Relaxed structures from a DFT study of O on C's site in SiC (F-43m)

They can include metastable forms and reference structures, such as a clean host or a free molecule. Learned potentials proposed many of the starting structures, and made any amorphous part.

A periodic cell (C127OSi128, charge +2), relaxed in DD-r2SCAN (15.3% exact exchange):
256
Lattice="-8.6886 8.6886 8.6886 8.6886 -8.6886 8.6886 8.6886 8.6886 -8.6886" pbc="T T T"
C 7.602 7.602 -7.603
Si 8.678 6.526 -6.507
C 5.429 7.603 -5.429
Si 4.344 4.346 -4.345
Si 8.688 4.345 -4.341
Si 6.515 6.518 -4.343
Si 4.342 8.685 -4.343
C 3.257 3.259 -3.258
C 7.602 3.258 -3.259
C 11.946 3.258 -3.257
C 5.431 5.43 -3.259
C 9.773 5.43 -3.257
C 3.257 7.602 -3.258
C 7.601 7.603 -3.258
C 5.427 9.778 -3.256
C 3.264 11.962 -3.243
Si 4.345 2.181 -2.173
Si 8.688 2.173 -2.173
Si 13.032 2.171 -2.17
Si 2.17 4.346 -2.172
Si 6.516 4.346 -2.172
Si 10.859 4.344 -2.17
Si 4.343 6.514 -2.172
Si 8.686 6.517 -2.17
Si 6.515 8.685 -2.171
Si 4.341 10.844 -2.17
C 3.257 1.089 -1.086
C 11.946 1.086 -1.086
C 1.084 3.259 -1.085
C 5.43 3.259 -1.086
C 9.772 3.256 -1.085
C 3.257 5.43 -1.086
C 7.601 5.43 -1.086
C 1.084 7.602 -1.086
C 5.43 7.602 -1.086
C 3.257 9.772 -1.086
C 1.1 11.962 -1.078
Si -0.01 0.009 0.01
Si 4.341 0.017 -0.001
Si 8.691 -0.001 0
Si 13.03 0.001 0.001
Si 2.169 2.181 0.002
Si 6.515 2.175 0
Si 10.859 2.171 -0.001
Si -0.002 4.346 0.001
Si 4.343 4.346 0.001
Si 8.686 4.344 -0.001
Si 2.17 6.514 0.001
Si 6.516 6.515 0.001
Si -0.001 8.685 0
Si 4.345 8.68 0.002
Si 2.173 10.844 -0.001
C 11.946 -1.084 1.088
C 1.086 1.085 1.086
C 5.427 1.083 1.085
C 9.773 1.086 1.087
C 14.118 1.087 1.087
C -1.088 3.258 1.087
C 3.257 3.259 1.087
C 7.601 3.257 1.087
C 11.946 3.258 1.086
C 1.083 5.43 1.088
C 5.431 5.431 1.088
C 9.773 5.43 1.086
C -1.087 7.603 1.087
C 3.257 7.602 1.087
C 7.602 7.603 1.087
C 1.087 9.778 1.085
C 5.428 9.775 1.086
C -1.084 11.949 1.085
C 3.25 11.962 1.072
C 1.1 14.112 1.072
Si 4.341 -2.174 2.19
Si 8.691 -2.173 2.172
Si 13.03 -2.172 2.174
Si 2.161 0.009 2.182
Si 6.515 0 2.172
Si 10.858 -0.001 2.172
Si 15.2 0.003 2.175
Si -0.004 2.176 2.175
Si 4.342 2.175 2.172
Si 8.685 2.169 2.169
Si 13.031 2.173 2.169
Si 2.17 4.346 2.174
Si 6.515 4.343 2.172
Si 10.858 4.343 2.164
Si -0.001 6.518 2.172
Si 4.343 6.515 2.174
Si 8.688 6.516 2.169
Si 2.172 8.685 2.172
Si 6.518 8.685 2.175
Si -0.001 10.861 2.172
Si 4.353 10.852 2.182
Si 2.173 13.035 2.19
C 3.257 -3.258 3.261
C 11.946 -3.258 3.259
C 1.086 -1.087 3.258
C 5.427 -1.088 3.255
C 9.773 -1.086 3.258
C -1.088 1.087 3.26
C 3.259 1.082 3.254
C 7.6 1.085 3.258
C 11.947 1.09 3.263
C -3.261 3.26 3.262
C 1.084 3.258 3.259
C 5.429 3.257 3.258
C 9.774 3.259 3.259
C -1.092 5.429 3.263
C 3.257 5.43 3.259
C 7.606 5.432 3.263
C -3.26 7.601 3.259
C 1.085 7.603 3.258
C 5.43 7.603 3.259
C -1.086 9.776 3.258
C 3.255 9.779 3.254
C -3.259 11.947 3.258
C 1.087 11.949 3.255
C -1.083 14.117 3.254
Si 8.688 -4.346 4.345
Si 6.515 -2.173 4.348
Si 10.859 -2.174 4.344
Si -0.004 0.003 4.349
Si 4.342 -0.001 4.348
Si 8.685 -0.004 4.342
Si -2.173 2.172 4.345
Si 2.17 2.173 4.345
Si 6.511 2.169 4.342
Si 10.85 2.163 4.336
Si 0.002 4.345 4.345
Si 4.341 4.344 4.344
Si 8.678 4.335 4.336
Si -2.164 6.526 4.336
Si 2.173 6.517 4.344
Si 6.512 6.516 4.345
Si -4.336 8.698 4.336
Si 0.003 8.691 4.342
Si 4.344 8.688 4.345
Si -2.17 10.865 4.342
Si 2.172 10.861 4.348
Si 4.345 -4.346 4.354
Si 2.169 -2.171 4.354
C 7.602 -5.431 5.431
C 5.43 -3.258 5.432
C 9.772 -3.258 5.429
C 3.257 -1.086 5.431
C 7.601 -1.086 5.43
C 1.084 1.087 5.431
C 5.429 1.086 5.43
C 9.774 1.087 5.432
C -1.09 3.26 5.433
C 3.257 3.257 5.429
C 7.602 3.259 5.432
C -3.274 5.423 5.446
C 1.086 5.43 5.43
C 5.428 5.43 5.43
C 9.788 5.438 5.446
C -5.439 7.587 5.446
C -1.088 7.601 5.432
C 3.257 7.604 5.429
C 7.604 7.601 5.433
C -3.26 9.774 5.432
C 1.085 9.775 5.43
C 5.43 9.774 5.431
Si 10.792 4.277 6.449
Si -4.278 6.584 6.449
Si 8.688 -6.513 6.518
Si 6.516 -4.345 6.519
Si 4.344 -2.172 6.519
Si 8.686 -2.174 6.516
Si 2.171 0.001 6.519
Si 6.515 -0.001 6.515
Si 10.858 -0.009 6.515
Si 0.002 2.173 6.518
Si 4.341 2.171 6.516
Si 8.678 2.163 6.507
Si -2.156 4.346 6.519
Si 2.173 4.344 6.516
Si 6.506 4.343 6.515
Si 0.008 6.518 6.515
Si 4.341 6.517 6.516
Si 8.67 6.515 6.519
Si -6.516 8.706 6.519
Si -2.164 8.698 6.507
Si 2.173 8.69 6.517
Si 6.512 8.688 6.518
C 5.431 -5.432 7.603
C 3.257 -3.258 7.603
C 7.601 -3.258 7.603
C 1.083 -1.084 7.603
C 5.431 -1.084 7.603
C -1.091 1.09 7.601
C 3.257 1.086 7.603
C 7.605 1.09 7.605
C -3.274 3.273 7.596
C 1.086 3.258 7.603
C 5.428 3.258 7.603
O -5.431 5.43 7.603
C -1.085 5.43 7.603
C 3.257 5.43 7.603
C 7.599 5.43 7.603
C -7.589 7.588 7.596
C -3.274 7.588 7.61
C 1.086 7.603 7.603
C 5.428 7.603 7.603
C -1.091 9.77 7.605
Si 6.515 -6.516 8.69
Si 4.344 -4.345 8.687
Si 2.171 -2.172 8.687
Si 6.516 -2.172 8.687
Si -0.001 -0.001 8.69
Si 4.344 0.001 8.687
Si -2.164 2.163 8.699
Si 2.173 2.171 8.689
Si 6.512 2.173 8.688
Si 0.008 4.343 8.691
Si 4.341 4.344 8.689
Si 8.67 4.346 8.687
Si -2.156 6.515 8.687
Si 2.173 6.517 8.689
Si 6.506 6.518 8.691
Si -4.278 4.277 8.756
Si -6.585 6.584 8.757
C 5.43 -3.258 9.774
C 3.257 -1.086 9.774
C 1.085 1.086 9.776
C 5.43 1.087 9.775
C -1.088 3.259 9.774
C 3.257 3.256 9.777
C -3.274 5.438 9.76
C 1.086 5.43 9.775
C 5.428 5.43 9.775
C -5.424 7.588 9.76
C -1.09 7.6 9.773
Si 6.515 -4.343 10.858
Si 4.345 -2.171 10.852
Si 2.172 -0.001 10.858
Si 6.518 0.003 10.857
Si 0.003 2.169 10.864
Si 4.345 2.173 10.861
Si -2.164 4.334 10.87
Si 2.173 4.344 10.862
Si 6.512 4.345 10.86
C 3.257 -3.258 11.945
C -1.086 1.085 11.948
C -3.26 3.259 11.947
C 1.085 3.257 11.948
C -1.091 5.432 11.943
C 1.087 -1.088 11.95
C 3.255 1.082 11.951
Si 4.341 -4.343 13.016
Si 2.173 -2.174 13.016
Si -0.001 0 13.033
Si -2.17 2.169 13.037
Si 2.172 2.175 13.034
C 1.087 1.083 14.121
C -1.083 1.082 16.29

A periodic cell (C127OSi128, charge +1, net moment 1 μB), relaxed in DD-r2SCAN (15.3% exact exchange):
256
Lattice="-8.6886 8.6886 8.6886 8.6886 -8.6886 8.6886 8.6886 8.6886 -8.6886" pbc="T T T"
Si 8.684 6.524 -6.512
C 5.429 7.603 -5.43
Si 4.343 4.345 -4.344
Si 8.688 4.345 -4.342
Si 6.515 6.517 -4.343
Si 4.342 8.687 -4.343
C 3.257 3.258 -3.258
C 7.602 3.258 -3.258
C 11.946 3.258 -3.258
C 5.43 5.43 -3.259
C 9.773 5.43 -3.257
C 3.257 7.602 -3.258
C 7.601 7.603 -3.258
C 5.428 9.776 -3.257
C 3.264 11.956 -3.249
Si 4.344 2.177 -2.172
Si 8.688 2.172 -2.173
Si 13.032 2.172 -2.171
Si 2.171 4.345 -2.172
Si 6.516 4.345 -2.172
Si 10.859 4.344 -2.171
Si 4.344 6.515 -2.172
Si 8.687 6.517 -2.171
Si 6.515 8.687 -2.171
Si 4.345 10.852 -2.173
C 3.257 1.085 -1.086
C 11.946 1.086 -1.086
C 1.085 3.258 -1.086
C 5.429 3.258 -1.086
C 9.772 3.257 -1.086
C 3.257 5.43 -1.086
C 7.601 5.43 -1.086
C 1.085 7.602 -1.086
C 5.429 7.602 -1.086
C 3.257 9.776 -1.086
C 1.094 11.956 -1.079
Si -0.005 0.004 0.008
Si 4.345 0.009 0.002
Si 8.689 0 0
Si 13.031 0 0.001
Si 2.17 2.177 0.001
Si 6.515 2.174 0
Si 10.859 2.172 0
Si -0.002 4.345 0.001
Si 4.344 4.345 0.001
Si 8.687 4.344 0
Si 2.171 6.515 0.001
Si 6.516 6.516 0.001
Si -0.001 8.687 0
Si 4.344 8.684 0.001
Si 2.169 10.852 0.002
C 7.6 -1.087 1.086
C 11.946 -1.085 1.088
C 16.29 -1.087 1.086
C 1.086 1.086 1.086
C 5.428 1.085 1.086
C 9.773 1.086 1.087
C 14.118 1.086 1.087
C -1.088 3.258 1.087
C 3.257 3.258 1.086
C 7.601 3.258 1.087
C 11.946 3.258 1.086
C 1.084 5.43 1.088
C 5.43 5.43 1.087
C 9.773 5.43 1.086
C -1.087 7.603 1.087
C 3.257 7.602 1.086
C 7.602 7.603 1.087
C 1.086 9.776 1.086
C 5.428 9.774 1.086
C -1.086 11.948 1.086
C 3.25 11.956 1.078
C 1.094 14.112 1.078
Si 4.345 -2.17 2.182
Si 8.689 -2.173 2.172
Si 13.031 -2.172 2.173
Si 2.163 0.004 2.177
Si 6.514 -0.001 2.172
Si 10.859 0 2.172
Si 15.201 0.001 2.174
Si -0.003 2.175 2.174
Si 4.342 2.174 2.172
Si 8.686 2.171 2.17
Si 13.031 2.173 2.171
Si 2.171 4.345 2.173
Si 6.515 4.343 2.172
Si 10.859 4.344 2.168
Si -0.001 6.517 2.172
Si 4.343 6.516 2.173
Si 8.688 6.516 2.171
Si -2.172 8.69 2.17
Si 2.172 8.687 2.172
Si 6.517 8.686 2.174
Si 0 10.862 2.172
Si 4.351 10.857 2.176
Si 2.169 13.031 2.182
C 3.257 -3.258 3.257
C 7.599 -3.258 3.256
C 11.946 -3.258 3.259
C 1.086 -1.087 3.259
C 5.428 -1.087 3.258
C 9.773 -1.086 3.258
C -1.088 1.087 3.259
C 3.258 1.083 3.256
C 7.601 1.085 3.258
C 11.946 1.089 3.262
C -3.26 3.259 3.26
C 1.084 3.258 3.259
C 5.429 3.258 3.258
C 9.774 3.259 3.258
C -1.09 5.43 3.262
C 3.257 5.43 3.259
C 7.604 5.431 3.261
C 1.085 7.603 3.258
C 5.43 7.603 3.259
C -1.087 9.775 3.258
C 3.257 9.777 3.256
C -3.259 11.947 3.258
C 1.086 11.948 3.258
C -1.084 14.118 3.256
Si 4.344 -4.345 4.35
Si 8.688 -4.345 4.345
Si 2.17 -2.172 4.35
Si 6.515 -2.173 4.347
Si 10.859 -2.173 4.344
Si -0.003 0.001 4.347
Si 4.342 -0.001 4.347
Si 8.686 -0.003 4.343
Si -2.174 2.173 4.346
Si 2.17 2.172 4.345
Si 6.513 2.171 4.343
Si 10.852 2.168 4.341
Si 0.001 4.345 4.345
Si 4.342 4.344 4.344
Si 8.683 4.336 4.341
Si -2.17 6.524 4.341
Si 2.172 6.517 4.344
Si 6.513 6.516 4.345
Si -4.338 8.692 4.341
Si 0.001 8.69 4.343
Si 4.344 8.688 4.345
Si -2.172 10.863 4.343
Si 2.172 10.861 4.347
C 7.602 -5.431 5.431
C 5.429 -3.258 5.431
C 9.773 -3.258 5.43
C 3.257 -1.086 5.431
C 7.601 -1.086 5.43
C 1.084 1.086 5.431
C 5.429 1.086 5.43
C 9.774 1.086 5.432
C -1.088 3.259 5.432
C 3.257 3.257 5.43
C 7.601 3.259 5.432
C -3.269 5.423 5.44
C 1.085 5.43 5.431
C 5.429 5.43 5.431
C 9.782 5.437 5.44
C -5.439 7.593 5.44
C -1.087 7.602 5.432
C 3.257 7.603 5.43
C 7.602 7.602 5.432
C -3.26 9.775 5.432
C 1.085 9.775 5.43
C 5.43 9.774 5.431
Si 10.789 4.274 6.446
Si -4.276 6.586 6.448
Si 8.688 -6.514 6.518
Si 6.516 -4.345 6.518
Si 4.343 -2.172 6.518
Si 8.687 -2.173 6.517
Si 2.171 0 6.518
Si 6.515 0 6.516
Si 10.859 -0.005 6.516
Si 0.001 2.173 6.518
Si 4.342 2.172 6.517
Si 8.684 2.168 6.509
Si -2.164 4.343 6.515
Si 2.172 4.344 6.517
Si 6.51 4.344 6.516
Si 0.004 6.517 6.516
Si 4.342 6.517 6.517
Si 8.678 6.518 6.515
Si -2.17 8.692 6.509
Si 2.172 8.689 6.517
Si 6.513 8.688 6.518
C 5.43 -5.431 7.603
C 3.257 -3.258 7.603
C 7.601 -3.258 7.603
C 1.084 -1.085 7.603
C 5.43 -1.085 7.603
C -1.09 1.089 7.602
C 3.257 1.086 7.603
C 7.604 1.089 7.604
C -3.268 3.267 7.596
C 1.085 3.258 7.603
C 5.429 3.258 7.603
O -5.431 5.431 7.602
C -1.089 5.43 7.603
C 3.257 5.43 7.603
C 7.603 5.43 7.603
C -7.595 7.594 7.596
C -3.269 7.593 7.61
C 1.085 7.602 7.603
C 5.429 7.602 7.603
C -1.09 9.772 7.604
Si 6.515 -6.516 8.69
Si 4.343 -4.345 8.688
Si 2.171 -2.172 8.688
Si 6.516 -2.172 8.688
Si -0.001 0 8.69
Si 4.343 0 8.688
Si -2.169 2.168 8.697
Si 2.172 2.172 8.689
Si 6.513 2.173 8.688
Si 0.004 4.344 8.69
Si 4.342 4.344 8.689
Si 8.678 4.343 8.691
Si -2.164 6.518 8.691
Si 2.172 6.517 8.689
Si 6.51 6.517 8.69
Si -4.275 4.274 8.759
Si -6.588 6.587 8.759
C 5.429 -3.258 9.775
C 3.257 -1.086 9.775
C 1.085 1.086 9.776
C 5.43 1.086 9.775
C -1.087 3.259 9.774
C 3.257 3.257 9.776
C -3.268 5.437 9.766
C 1.085 5.43 9.775
C 5.429 5.43 9.775
C -5.425 7.594 9.766
Si 6.515 -4.344 10.859
Si 4.344 -2.171 10.856
Si 2.172 0 10.859
Si 0.001 2.171 10.863
Si 4.344 2.172 10.861
Si -2.169 4.336 10.865
Si 2.172 4.344 10.862
Si 6.513 4.345 10.861
C 3.257 -3.258 11.949
C 1.086 -1.087 11.948
C 5.428 -1.087 11.947
C -1.087 1.085 11.948
C -3.26 3.259 11.948
C 1.085 3.258 11.948
C 3.256 1.083 11.95
Si 4.345 -4.346 13.024
Si 2.169 -2.17 13.024
Si 0 -0.001 13.034
Si -2.172 2.171 13.036
Si 2.172 2.174 13.034
C 1.086 1.085 14.12
Si 2.169 0.009 15.204
C -1.084 1.083 16.291

A periodic cell (C127OSi128), relaxed in DD-r2SCAN (15.3% exact exchange):
256
Lattice="-8.6886 8.6886 8.6886 8.6886 -8.6886 8.6886 8.6886 8.6886 -8.6886" pbc="T T T"
Si 8.695 6.524 -6.523
Si 6.515 8.689 -6.516
C 5.431 7.603 -5.431
Si 4.344 4.346 -4.344
Si 8.69 4.346 -4.345
Si 6.518 6.519 -4.347
Si 6.509 10.863 -4.341
Si 4.345 13.028 -4.343
C 3.257 3.259 -3.257
C 7.604 3.259 -3.259
C 11.946 3.259 -3.257
C 5.433 5.43 -3.26
C 9.774 5.431 -3.257
C 3.261 7.601 -3.258
C 7.603 7.603 -3.257
C 5.43 9.774 -3.255
C 3.297 11.916 -3.288
Si 4.344 2.177 -2.172
Si 8.691 2.176 -2.172
Si 13.033 2.172 -2.17
Si 2.171 4.347 -2.171
Si 6.517 4.346 -2.172
Si 10.86 4.345 -2.169
Si 4.345 6.518 -2.174
Si 8.687 6.518 -2.17
Si 6.512 8.688 -2.173
Si 4.345 10.862 -2.177
C 3.259 1.087 -1.083
C 7.604 1.089 -1.085
C 11.947 1.086 -1.085
C 1.085 3.259 -1.085
C 5.429 3.26 -1.087
C 9.774 3.259 -1.085
C 3.256 5.432 -1.086
C 7.601 5.432 -1.085
C 11.945 5.429 -1.084
C 1.085 7.601 -1.082
C 5.429 7.604 -1.085
C 3.255 9.78 -1.088
C 1.054 11.916 -1.045
Si 0.007 -0.007 0.008
Si 4.352 0.017 0.009
Si 8.693 0.001 0
Si 13.033 -0.001 0.002
Si 2.171 2.177 0.002
Si 6.516 2.178 0
Si 10.86 2.173 0.003
Si 15.207 2.169 0.003
Si -0.002 4.346 0.002
Si 4.342 4.347 -0.001
Si 8.688 4.345 0.003
Si 2.169 6.518 0.002
Si 6.514 6.518 0.002
Si 4.341 8.689 -0.002
Si 8.684 8.691 0.003
Si 2.166 10.862 0.002
Si 0 13.028 0.002
C 3.27 -1.076 1.096
C 7.607 -1.083 1.09
C 1.088 1.087 1.088
C 5.433 1.092 1.09
C 9.774 1.082 1.082
C 14.12 1.085 1.087
C -1.086 3.258 1.087
C 3.255 3.26 1.086
C 7.597 3.259 1.082
C 11.949 3.258 1.085
C 1.082 5.43 1.09
C 5.425 5.431 1.083
C 9.774 5.434 1.085
C -1.088 7.603 1.088
C 3.257 7.604 1.086
C 7.601 7.604 1.087
C 1.087 9.774 1.088
C 5.427 9.778 1.084
C -1.088 11.949 1.088
C 3.259 11.976 1.064
C 1.115 14.121 1.064
C -1.084 16.289 1.084
Si 4.352 -2.164 2.189
Si 8.693 -2.172 2.174
Si 13.033 -2.171 2.171
Si 2.17 0.01 2.183
Si 6.519 0.004 2.177
Si 10.861 -0.004 2.169
Si -0.003 2.174 2.175
Si 4.343 2.178 2.174
Si 8.687 2.172 2.162
Si 13.027 2.17 2.175
Si 2.17 4.346 2.175
Si 6.512 4.345 2.169
Si 10.855 4.34 2.166
Si -0.005 6.519 2.175
Si 4.344 6.518 2.171
Si 8.685 6.511 2.175
Si -2.173 8.689 2.172
Si 2.17 8.688 2.17
Si 6.515 8.688 2.173
Si 0.001 10.863 2.167
Si 4.35 10.869 2.166
Si 2.173 13.035 2.175
C 9.77 3.255 3.23
C 3.258 9.784 3.25
C -1.078 14.119 3.25
C 3.259 -3.256 3.26
C 7.604 -3.257 3.262
C 11.947 -3.258 3.259
C 1.088 -1.085 3.259
C 5.433 -1.083 3.264
C 9.774 -1.09 3.255
C -1.088 1.087 3.26
C 3.258 1.089 3.262
C 7.602 1.087 3.259
C 11.939 1.079 3.252
C -3.258 3.26 3.258
C 1.083 3.259 3.261
C 5.425 3.259 3.255
C -1.096 5.431 3.268
C 3.257 5.432 3.259
C 7.594 5.424 3.252
C 11.944 5.428 3.265
C -3.262 7.6 3.262
C 1.085 7.603 3.26
C 5.43 7.604 3.258
C -1.086 9.776 3.258
C -3.259 11.947 3.26
C 1.088 11.95 3.254
Si 4.344 -4.344 4.349
Si 8.691 -4.344 4.348
Si 2.171 -2.171 4.349
Si 10.86 -2.169 4.345
Si -0.003 0.002 4.347
Si 8.687 -0.01 4.344
Si 13.027 0.003 4.342
Si 2.171 2.176 4.348
Si 6.505 2.172 4.344
Si 10.829 2.174 4.347
Si -0.003 4.346 4.347
Si 4.346 4.345 4.345
Si 8.689 4.314 4.347
Si 2.172 6.518 4.344
Si 6.518 6.511 4.342
Si 10.855 6.518 4.346
Si 0.001 8.691 4.343
Si 4.345 8.691 4.341
Si 8.69 8.683 4.347
Si -2.171 10.863 4.343
Si 2.173 10.863 4.343
Si 6.516 -2.172 4.351
Si 4.343 0.001 4.351
Si -2.18 6.524 4.353
Si -4.338 8.682 4.353
C 7.604 -5.432 5.432
C 5.429 -3.26 5.432
C 9.774 -3.258 5.432
C 3.255 -1.086 5.432
C 7.597 -1.09 5.432
C 1.083 1.088 5.432
C 5.425 1.082 5.432
C 9.77 1.057 5.427
C -1.091 3.262 5.434
C 3.258 3.259 5.432
C 7.572 3.255 5.427
C 1.085 5.431 5.431
C 5.428 5.434 5.431
C 9.743 5.47 5.4
C -1.087 7.604 5.434
C 3.257 7.606 5.428
C 7.601 7.604 5.433
C -3.258 9.775 5.434
C 1.086 9.777 5.429
C 5.43 9.776 5.431
C -3.282 5.432 5.461
C -5.43 7.58 5.461
Si 10.543 4.028 6.201
Si 8.69 -6.518 6.519
Si 6.517 -4.345 6.519
Si 4.342 -2.173 6.52
Si 8.688 -2.169 6.518
Si 2.17 0.002 6.519
Si 6.512 -0.004 6.518
Si 10.855 -0.007 6.513
Si -0.003 2.175 6.519
Si 4.346 2.173 6.518
Si 8.689 2.174 6.486
Si -2.171 4.346 6.519
Si 2.173 4.345 6.517
Si 6.508 4.34 6.513
Si 0.003 6.518 6.517
Si 4.345 6.518 6.515
Si 8.688 6.518 6.512
Si -4.296 6.566 6.514
Si -6.516 8.691 6.519
Si -2.163 8.699 6.516
Si 2.173 8.69 6.516
Si 6.515 8.686 6.516
C 5.433 -5.433 7.603
C 7.601 -3.258 7.604
C 1.082 -1.082 7.603
C 5.425 -1.09 7.604
C -1.096 1.095 7.604
C 3.257 1.086 7.604
C 7.594 1.079 7.597
C -3.282 3.288 7.605
C 1.085 3.259 7.603
C 5.428 3.258 7.607
C -1.086 5.433 7.605
C 3.258 5.429 7.602
C 7.607 5.428 7.601
C -7.574 7.58 7.605
C -3.249 7.612 7.616
C 1.086 7.602 7.601
C 5.431 7.602 7.603
O -5.256 5.606 7.779
Si 4.345 -4.346 8.691
Si 2.169 -2.17 8.691
Si 6.514 -2.171 8.69
Si 4.344 -0.001 8.69
Si 8.685 0.003 8.684
Si -2.18 2.18 8.696
Si 2.172 2.172 8.69
Si 6.518 2.17 8.684
Si -4.296 4.341 8.739
Si 0.003 4.344 8.69
Si 4.345 4.342 8.691
Si -2.156 6.525 8.698
Si 2.174 6.515 8.688
Si 6.516 6.514 8.687
Si -6.521 6.566 8.739
C 5.429 -3.258 9.776
C 3.257 -1.086 9.776
C 1.085 1.087 9.776
C 5.43 1.085 9.777
C -1.087 3.261 9.776
C 3.257 3.256 9.779
C -3.25 5.444 9.785
C 1.086 5.428 9.775
C 5.431 5.431 9.775
C 3.258 7.599 9.771
Si 6.512 -4.346 10.861
Si 4.341 -2.175 10.862
Si 2.17 -0.003 10.861
Si 0.001 2.171 10.863
Si 4.345 2.169 10.864
Si -2.163 4.343 10.871
Si 2.173 4.344 10.863
Si 6.515 4.343 10.858
C 1.087 -1.085 11.947
C -1.086 1.086 11.949
C -3.258 3.261 11.948
C 1.086 3.257 11.949
C 3.258 1.077 11.956
Si -2.171 2.171 13.035
Si 2.173 2.171 13.036
C 1.088 1.082 14.123
C -1.078 1.077 16.292
